Relaxed point defects in ZnWO4 (P2/c)

Each is one defect in a periodic cell, named by the atoms that it adds and removes. Nearby atoms may have rearranged, and its site needn't be the most stable one. Unless it was free, the lattice is the bulk crystal's, which may come from another functional.

One O vacancy (O63W16Zn16), relaxed in PBEsol:
95
Lattice="9.3296 -5.7155 -0.0148 -18.6592 0 0.0296 0.0841 5.7155 -9.8143" pbc="T T T"
O -3.296 2.239 -9.49
O 1.395 2.239 -9.483
O -12.598 2.273 -9.479
O -8.139 4.938 -9.339
O -17.443 4.997 -9.314
O -12.792 5.011 -9.33
O -3.488 5.011 -9.339
Zn -8.895 1.549 -8.865
Zn 0.054 1.023 -8.582
Zn 4.754 1.031 -8.599
W -16.268 3.899 -8.552
W -11.591 3.909 -8.57
W -2.285 3.897 -8.583
Zn -4.595 1.01 -8.54
W -6.907 3.907 -8.549
O 8.213 -0.754 -7.824
O -5.735 -0.71 -7.816
O -1.07 -0.684 -7.842
O 3.609 -0.692 -7.826
O -1.283 2.241 -7.684
O 3.412 2.246 -7.672
O -10.554 2.279 -7.69
O -5.953 2.271 -7.682
O -3.321 3.441 -7.033
O -17.288 3.463 -7.005
O -12.608 3.473 -7.028
O -7.973 3.476 -7.033
O -12.785 0.723 -6.871
O -3.486 0.695 -6.861
O 1.188 0.711 -6.885
O -8.142 0.771 -6.933
Zn -9.28 -0.948 -6.182
W -11.57 1.835 -6.152
Zn -4.621 -1.021 -6.117
Zn 0.042 -0.983 -6.123
Zn 4.731 -1.016 -6.123
W -6.962 1.829 -6.106
W -2.292 1.826 -6.13
W 2.387 1.824 -6.132
O -10.394 0.721 -5.376
O -5.762 0.712 -5.373
O -1.092 0.72 -5.373
O 3.578 0.711 -5.377
O -5.956 -2.248 -5.211
O -1.271 -2.238 -5.229
O 3.371 -2.232 -5.217
O 8.049 -2.243 -5.249
O -12.615 2.254 -4.589
O -7.987 2.266 -4.566
O -3.315 2.259 -4.578
O -17.299 2.255 -4.542
O -12.826 -0.704 -4.403
O -8.17 -0.684 -4.445
O -3.508 -0.709 -4.416
O 1.159 -0.685 -4.405
W -11.621 -1.824 -3.67
W -7.003 -1.803 -3.677
W -2.311 -1.829 -3.678
W 2.352 -1.807 -3.663
Zn -13.922 1.011 -3.68
Zn -9.315 1.031 -3.656
Zn -4.638 1.022 -3.67
Zn 0.022 1.017 -3.663
O -10.437 -0.701 -2.918
O -5.792 -0.713 -2.914
O -1.12 -0.719 -2.913
O 3.541 -0.697 -2.897
O -5.943 -3.453 -2.767
O -1.32 -3.468 -2.767
O 3.361 -3.458 -2.771
O 8.032 -3.458 -2.788
O -12.648 -2.255 -2.117
O -8.005 -2.255 -2.123
O -3.352 -2.264 -2.135
O 1.324 -2.248 -2.123
O -8.19 0.714 -1.961
O -3.516 0.705 -1.967
O -17.538 0.734 -1.89
O -12.881 0.703 -1.942
W -6.94 -3.894 -1.25
W -2.347 -3.897 -1.216
W 2.337 -3.892 -1.221
W 7.008 -3.895 -1.232
Zn -13.977 -1.059 -1.203
Zn -9.334 -1.001 -1.225
Zn -4.656 -1.001 -1.229
Zn -0.017 -0.996 -1.185
O -1.141 -5.005 -0.475
O 3.522 -5.023 -0.478
O 8.219 -4.969 -0.465
O -5.866 -4.995 -0.37
O -10.628 -2.256 -0.296
O -6.044 -2.293 -0.304
O -1.348 -2.257 -0.32
O 3.343 -2.267 -0.317
